Relaxed structures from a DFT study of P(NMe2)3 adsorbed on α-cristobalite SiO2(101) with 4.9 single silanols per nm²

They can include metastable forms and reference structures, such as a clean host or a free molecule. Learned potentials proposed many of the starting structures, and made any amorphous part.

A slab (C6H34N3O64PSi32), relaxed in r2SCAN+rVV10 with the first 40 atoms held:
140
Lattice="12.8567 0 0 -2.0524 12.6918 0 0 0 29" pbc="T T F"
H 7.08 2.814 5
H 3.353 5.987 5
H -0.375 9.16 5
H 8.755 12.333 5
H 1.73 0.184 5.474
H 10.859 3.357 5.474
H 7.132 6.53 5.474
H 3.405 9.703 5.474
O 5.86 1.102 6.332
O 2.133 4.275 6.332
O 11.262 7.448 6.332
O 7.535 10.621 6.332
Si 6.589 2.542 6.355
Si 2.862 5.715 6.355
Si -0.866 8.888 6.355
Si 8.264 12.061 6.355
Si 2.254 0.294 6.843
O 9.267 0.518 6.773
Si 11.383 3.467 6.843
O 5.539 3.691 6.773
Si 7.656 6.64 6.843
O 1.812 6.864 6.773
Si 3.929 9.813 6.843
O 10.941 10.037 6.773
O 0 2.816 6.898
O 9.129 5.989 6.898
O 5.402 9.162 6.898
O 1.675 12.335 6.898
Si 5.232 0.017 7.345
O 2.383 1.84 7.29
Si 1.505 3.19 7.345
O 11.512 5.013 7.29
Si 10.634 6.363 7.345
O 7.785 8.186 7.29
Si 6.907 9.536 7.345
O 4.058 11.358 7.29
O 7.806 2.577 7.414
O 4.078 5.75 7.414
O 0.351 8.923 7.414
O 9.48 12.096 7.414
Si 9.1 1.718 7.848
O 10.408 2.668 7.866
Si 5.379 4.893 7.851
O 6.68 5.85 7.863
Si 1.65 8.064 7.856
O 2.954 9.019 7.864
Si 10.779 11.241 7.859
O -0.771 12.19 7.863
O 5.255 0.651 8.826
O 1.55 3.802 8.835
O 10.66 6.995 8.829
O 6.937 10.176 8.823
O 8.838 1.145 9.333
O 5.2 4.326 9.351
O 1.454 7.503 9.361
O 10.584 10.707 9.375
O 0.071 2.14 10.24
O 9.223 5.3 10.232
O 5.463 8.5 10.21
O 1.748 11.671 10.239
Si 4.582 0.4 10.265
Si 0.879 3.542 10.277
Si 10.001 6.722 10.271
Si 6.254 9.913 10.253
O 3.569 1.607 10.604
O -0.134 4.766 10.578
O 8.976 7.923 10.618
O 5.232 11.114 10.59
Si 9.357 1.318 10.853
Si 5.665 4.539 10.889
Si 1.914 7.696 10.905
Si 11.032 10.902 10.922
O 10.824 0.673 10.987
O 7.136 3.928 11.146
O 3.396 7.107 11.144
O -0.346 10.304 11.161
O 9.492 2.873 11.271
O 5.779 6.105 11.272
O 2.007 9.259 11.307
O 5.743 0.409 11.392
Si 12.327 1.145 11.378
O 2.022 3.55 11.423
Si 8.69 4.271 11.374
O 11.156 6.728 11.404
Si 4.944 7.481 11.366
O 7.409 9.914 11.387
Si 1.205 10.656 11.389
O -1.741 12.449 11.381
Si -0.374 5.859 11.747
Si 8.734 9.057 11.747
Si 5.003 12.229 11.743
O 8.33 0.531 11.832
Si 3.37 2.721 11.771
O 4.604 3.766 11.822
O 0.876 6.883 11.845
O 9.993 10.065 11.843
O 12.4 1.949 12.768
O 8.935 4.959 12.835
O 5.177 8.2 12.815
O 1.432 11.371 12.842
H 9.85 4.931 13.149
O -0.695 5.076 13.14
H 3.281 1.034 13.219
O 3.228 1.996 13.213
H -0.455 4.136 13.157
H 6.079 8.142 13.159
O 8.383 8.346 13.174
H 2.338 11.347 13.18
O 4.67 11.489 13.157
H 8.74 7.463 13.323
H 4.966 10.576 13.252
H 8.747 12.539 13.635
H 12.368 1.489 13.693
H 8.002 10.97 13.945
H 1.392 0.079 14.138
H 10.216 1.975 14.185
C 8.09 11.996 14.315
H 7.093 12.453 14.279
H 10.9 11.642 14.567
H 1.324 2.342 14.837
H 10.538 3.56 14.899
C -1.377 12.495 14.913
C 10.018 2.601 15.05
H 8.944 2.81 15.087
N 12.643 0.949 15.168
C 0.59 2.107 15.608
N 8.639 11.97 15.659
H -0.06 2.971 15.757
H -0.823 12.201 15.813
H 7.914 10.069 16.142
N 10.46 1.964 16.276
P 11.429 0.591 16.421
H 1.119 1.9 16.547
C 7.885 11.088 16.538
H 6.832 11.391 16.625
H 10.719 3.744 17.39
C 10.216 2.77 17.459
H 8.327 11.09 17.534
H 9.144 2.955 17.586
H 10.587 2.252 18.342

A slab (C6H34N3O64PSi32), relaxed in r2SCAN+rVV10 with the first 40 atoms held:
140
Lattice="12.8567 0 0 -2.0524 12.6918 0 0 0 29" pbc="T T F"
H 7.08 2.814 5
H 3.353 5.987 5
H -0.375 9.16 5
H 8.755 12.333 5
H 1.73 0.184 5.474
H 10.859 3.357 5.474
H 7.132 6.53 5.474
H 3.405 9.703 5.474
O 5.86 1.102 6.332
O 2.133 4.275 6.332
O 11.262 7.448 6.332
O 7.535 10.621 6.332
Si 6.589 2.542 6.355
Si 2.862 5.715 6.355
Si -0.866 8.888 6.355
Si 8.264 12.061 6.355
Si 2.254 0.294 6.843
O 9.267 0.518 6.773
Si 11.383 3.467 6.843
O 5.539 3.691 6.773
Si 7.656 6.64 6.843
O 1.812 6.864 6.773
Si 3.929 9.813 6.843
O 10.941 10.037 6.773
O 0 2.816 6.898
O 9.129 5.989 6.898
O 5.402 9.162 6.898
O 1.675 12.335 6.898
Si 5.232 0.017 7.345
O 2.383 1.84 7.29
Si 1.505 3.19 7.345
O 11.512 5.013 7.29
Si 10.634 6.363 7.345
O 7.785 8.186 7.29
Si 6.907 9.536 7.345
O 4.058 11.358 7.29
O 7.806 2.577 7.414
O 4.078 5.75 7.414
O 0.351 8.923 7.414
O 9.48 12.096 7.414
Si 9.106 1.722 7.848
Si 1.647 8.066 7.847
O 10.409 2.674 7.865
Si 5.376 4.894 7.856
O 6.681 5.845 7.864
O 2.955 9.015 7.865
Si 10.78 11.236 7.851
O -0.775 12.194 7.863
O 5.279 0.636 8.836
O 1.508 3.814 8.835
O 10.685 6.994 8.822
O 6.946 10.155 8.835
O 8.909 1.164 9.35
O 1.407 7.503 9.339
O 10.593 10.652 9.346
O 5.164 4.35 9.363
O 1.752 11.639 10.206
Si 4.605 0.355 10.271
O 0.08 2.17 10.309
Si 0.874 3.582 10.3
O 9.216 5.35 10.257
Si 10.03 6.752 10.268
O 5.52 8.486 10.283
Si 6.307 9.902 10.29
O 3.595 1.563 10.617
O 9.018 7.971 10.572
O 5.286 11.108 10.624
O -0.126 4.793 10.662
Si 9.394 1.369 10.878
Si 5.663 4.513 10.896
Si 1.952 7.677 10.851
Si 11.082 10.858 10.876
O 3.419 7.024 10.965
O 10.852 0.716 11.106
O 7.145 3.898 11.057
O -0.305 10.23 11.107
O -1.662 12.423 11.248
O 9.515 2.923 11.3
O 2.101 9.239 11.262
Si 1.24 10.604 11.347
O 5.732 0.303 11.433
Si 12.393 1.096 11.397
O 2.065 3.571 11.393
Si 8.677 4.301 11.373
O 5.767 6.061 11.361
O 11.184 6.764 11.393
Si 4.926 7.439 11.374
O 7.465 9.915 11.422
O 8.33 0.597 11.821
Si 3.372 2.694 11.759
O 4.648 3.683 11.843
Si -0.341 5.934 11.801
O 0.935 6.924 11.848
Si 8.798 9.047 11.756
O 10.04 10.089 11.843
Si 5.061 12.225 11.78
O 1.436 11.304 12.814
O 12.505 1.685 12.905
O 8.921 4.919 12.858
O 5.024 8.086 12.862
H 8.695 5.846 13.017
H 4.878 9.035 12.953
O 8.621 8.199 13.123
H 3.266 1.03 13.238
H 0.517 1.97 13.21
O 3.058 1.969 13.182
H 2.33 11.268 13.174
O 4.877 11.492 13.214
O -0.511 5.303 13.28
H 11.497 4.886 13.461
H 8.252 11.669 13.464
H 9.638 0.543 13.935
H 8.168 8.674 13.86
H 5.626 11.51 13.884
C 7.956 12.284 14.315
H 8.837 12.48 14.938
H 10.03 9.399 15.127
N 6.884 11.621 15.083
H 4.694 8.72 15.344
P 7.438 10.025 15.524
H 4.606 10.484 15.519
H 7.88 0.652 15.634
C 4.833 9.557 16.041
H 10.686 10.765 16.043
C 10.069 9.861 16.113
C 6.378 12.533 16.118
N 6.181 9.59 16.612
N 8.727 10.173 16.579
H 9.248 0.283 16.698
H 6.382 7.46 16.67
H 10.561 9.165 16.802
H 5.713 12.005 16.798
H 4.115 9.444 16.856
C 6.449 8.341 17.325
H 7.439 8.364 17.776
C 8.68 10.802 17.886
H 9.189 11.773 17.882
H 5.707 8.23 18.119
H 7.645 10.943 18.193
H 9.178 10.166 18.628

A slab (C6H34N3O64PSi32), relaxed in r2SCAN+rVV10 with the first 40 atoms held:
140
Lattice="12.8567 0 0 -2.0524 12.6918 0 0 0 29" pbc="T T F"
H 7.08 2.814 5
H 3.353 5.987 5
H -0.375 9.16 5
H 8.755 12.333 5
H 1.73 0.184 5.474
H 10.859 3.357 5.474
H 7.132 6.53 5.474
H 3.405 9.703 5.474
O 5.86 1.102 6.332
O 2.133 4.275 6.332
O 11.262 7.448 6.332
O 7.535 10.621 6.332
Si 6.589 2.542 6.355
Si 2.862 5.715 6.355
Si -0.866 8.888 6.355
Si 8.264 12.061 6.355
Si 2.254 0.294 6.843
O 9.267 0.518 6.773
Si 11.383 3.467 6.843
O 5.539 3.691 6.773
Si 7.656 6.64 6.843
O 1.812 6.864 6.773
Si 3.929 9.813 6.843
O 10.941 10.037 6.773
O 0 2.816 6.898
O 9.129 5.989 6.898
O 5.402 9.162 6.898
O 1.675 12.335 6.898
Si 5.232 0.017 7.345
O 2.383 1.84 7.29
Si 1.505 3.19 7.345
O 11.512 5.013 7.29
Si 10.634 6.363 7.345
O 7.785 8.186 7.29
Si 6.907 9.536 7.345
O 4.058 11.358 7.29
O 7.806 2.577 7.414
O 4.078 5.75 7.414
O 0.351 8.923 7.414
O 9.48 12.096 7.414
Si 1.645 8.065 7.849
Si 9.105 1.718 7.856
O 10.408 2.673 7.864
Si 5.377 4.894 7.858
O 6.682 5.845 7.864
O 2.953 9.014 7.866
Si 10.781 11.239 7.852
O -0.774 12.195 7.862
O 5.265 0.649 8.827
O 1.538 3.829 8.824
O 10.644 7.002 8.825
O 6.952 10.156 8.831
O 1.392 7.495 9.339
O 8.908 1.15 9.357
O 5.182 4.354 9.372
O 10.603 10.676 9.354
O 0.055 2.156 10.207
O 9.199 5.33 10.244
O 5.477 8.492 10.23
O 1.772 11.648 10.23
Si 4.601 0.378 10.267
Si 0.854 3.565 10.254
Si 9.978 6.754 10.268
Si 6.284 9.897 10.274
O 3.575 1.581 10.601
O -0.164 4.77 10.592
O 8.963 7.955 10.621
O 5.266 11.116 10.581
Si 9.369 1.348 10.899
Si 5.63 4.551 10.919
Si 1.903 7.668 10.863
Si 11.068 10.89 10.891
O 3.372 7.026 11.007
O 10.849 0.756 11.14
O -0.317 10.282 11.147
O 7.107 3.951 11.165
O 9.466 2.913 11.29
O 2.036 9.224 11.279
O -1.673 12.457 11.274
O 5.754 0.391 11.401
Si 12.395 1.137 11.364
O 2.005 3.554 11.392
Si 8.66 4.307 11.387
O 5.719 6.102 11.362
O 11.15 6.763 11.383
Si 4.883 7.492 11.361
O 7.425 9.903 11.417
Si 1.237 10.623 11.376
Si 3.335 2.702 11.745
Si -0.401 5.887 11.741
Si 5.026 12.212 11.747
O 8.33 0.543 11.844
O 4.587 3.72 11.843
O 0.877 6.876 11.838
Si 8.773 9.078 11.785
O 10.008 10.121 11.827
O -0.236 1.861 12.813
O 8.88 5.004 12.846
O 5.005 8.302 12.757
O 1.483 11.323 12.832
O -0.751 5.143 13.15
O 4.699 11.44 13.144
H 3.303 1.042 13.245
H 0.664 1.803 13.162
O 3.013 1.959 13.162
H -0.473 4.222 13.231
H 9.797 5.056 13.153
O 8.662 8.382 13.24
H 4.971 10.511 13.183
H 2.393 11.278 13.159
H 8.455 7.442 13.264
H 2.255 5.208 13.608
H 4.789 7.786 13.592
H 6.454 5.822 14.001
H 6.343 4.076 14.265
H 1.465 7.427 14.515
H 3.155 4.132 14.697
C 2.376 4.889 14.655
C 6.376 5.05 14.767
H 1.436 4.436 14.979
P 4.266 6.648 15.339
H 7.284 5.083 15.382
N 2.686 6.005 15.544
C 1.612 6.997 15.516
N 5.181 5.262 15.561
H 5.589 8.967 15.666
H 0.677 6.512 15.808
H 4.953 3.27 16.183
H 1.824 7.804 16.214
C 4.973 4.28 16.608
N 4.297 7.669 16.684
C 5.324 8.697 16.689
H 4.02 4.46 17.103
H 6.238 8.368 17.202
H 4.954 9.593 17.198
H 5.776 4.315 17.355
H 3.117 6.497 17.949
C 3.908 7.242 18.017
H 4.753 6.813 18.574
H 3.533 8.099 18.584

A slab (C6H34N3O64PSi32), relaxed in r2SCAN+rVV10 with the first 40 atoms held:
140
Lattice="12.8567 0 0 -2.0524 12.6918 0 0 0 29" pbc="T T F"
H 7.08 2.814 5
H 3.353 5.987 5
H -0.375 9.16 5
H 8.755 12.333 5
H 1.73 0.184 5.474
H 10.859 3.357 5.474
H 7.132 6.53 5.474
H 3.405 9.703 5.474
O 5.86 1.102 6.332
O 2.133 4.275 6.332
O 11.262 7.448 6.332
O 7.535 10.621 6.332
Si 6.589 2.542 6.355
Si 2.862 5.715 6.355
Si -0.866 8.888 6.355
Si 8.264 12.061 6.355
Si 2.254 0.294 6.843
O 9.267 0.518 6.773
Si 11.383 3.467 6.843
O 5.539 3.691 6.773
Si 7.656 6.64 6.843
O 1.812 6.864 6.773
Si 3.929 9.813 6.843
O 10.941 10.037 6.773
O 0 2.816 6.898
O 9.129 5.989 6.898
O 5.402 9.162 6.898
O 1.675 12.335 6.898
Si 5.232 0.017 7.345
O 2.383 1.84 7.29
Si 1.505 3.19 7.345
O 11.512 5.013 7.29
Si 10.634 6.363 7.345
O 7.785 8.186 7.29
Si 6.907 9.536 7.345
O 4.058 11.358 7.29
O 7.806 2.577 7.414
O 4.078 5.75 7.414
O 0.351 8.923 7.414
O 9.48 12.096 7.414
Si 9.103 1.719 7.85
O 10.408 2.671 7.865
Si 5.38 4.893 7.852
O 6.681 5.85 7.862
Si 1.65 8.064 7.852
O 2.952 9.02 7.863
Si 10.779 11.238 7.853
O -0.775 12.193 7.864
O 5.23 0.659 8.827
O 1.53 3.808 8.833
O 10.664 7.005 8.824
O 6.942 10.182 8.821
O 8.881 1.146 9.344
O 1.459 7.48 9.347
O 10.58 10.663 9.35
O 5.207 4.332 9.356
O 9.251 5.306 10.232
O 5.459 8.517 10.203
Si 4.573 0.435 10.283
O 0.062 2.179 10.295
Si 0.876 3.579 10.286
Si 10.005 6.739 10.267
Si 6.256 9.925 10.251
O 1.726 11.713 10.27
O 3.579 1.653 10.64
O -0.131 4.806 10.595
O 8.964 7.925 10.61
O 5.243 11.132 10.587
Si 9.382 1.327 10.872
Si 5.689 4.555 10.887
Si 1.937 7.705 10.88
Si 11.052 10.862 10.886
O 10.849 0.686 11.057
O 7.16 3.943 11.137
O 3.409 7.093 11.127
O -0.334 10.241 11.12
O 2.055 9.274 11.229
O 9.517 2.886 11.277
O 5.808 6.125 11.259
O -1.693 12.42 11.289
O 5.756 0.429 11.386
Si 12.378 1.109 11.387
O 2.032 3.604 11.413
Si 8.713 4.282 11.376
O 11.16 6.774 11.4
Si 4.952 7.488 11.355
O 7.409 9.914 11.388
Si 1.207 10.642 11.375
Si -0.367 5.916 11.748
Si 8.736 9.061 11.742
Si 5.011 12.246 11.742
O 8.341 0.546 11.836
Si 3.38 2.784 11.795
O 4.639 3.794 11.841
O 0.89 6.929 11.842
O 9.998 10.066 11.826
O -0.275 1.795 12.842
O 8.953 4.978 12.833
O 5.168 8.207 12.807
O 1.371 11.268 12.864
H 9.865 4.944 13.157
O -0.705 5.174 13.161
H 6.066 8.156 13.161
O 8.411 8.349 13.176
H 4.906 10.565 13.215
H 2.266 11.478 13.161
O 4.689 11.503 13.155
O 3.256 2.139 13.272
H -0.307 4.306 13.299
H 8.729 7.446 13.291
H 2.481 1.597 13.442
H 12.521 1.169 13.621
H 8.259 12.609 13.627
H 7.498 11.03 13.841
H -0.738 10.284 13.993
C 7.894 11.902 14.372
H 10.568 9.728 14.653
C -1.293 10.077 14.917
H 7.06 12.37 14.911
H 0.53 12.04 15.229
N 8.971 11.505 15.256
P 10.355 12.453 15.327
H -0.769 9.279 15.45
H 12.117 2.435 15.596
H 8.198 9.626 15.756
N -1.372 11.248 15.79
C -0.034 11.735 16.121
C 8.581 10.525 16.253
C 12.029 2.087 16.626
H 0.521 10.927 16.605
N 12.478 0.711 16.725
H -0.093 12.577 16.806
H 10.982 2.206 16.939
H 9.442 10.244 16.856
H 7.793 10.912 16.912
H -0.211 2.732 17.261
C 12.382 0.169 18.069
H 10.705 11.839 18.081
H 11.348 0.172 18.438
H 0.129 0.77 18.757
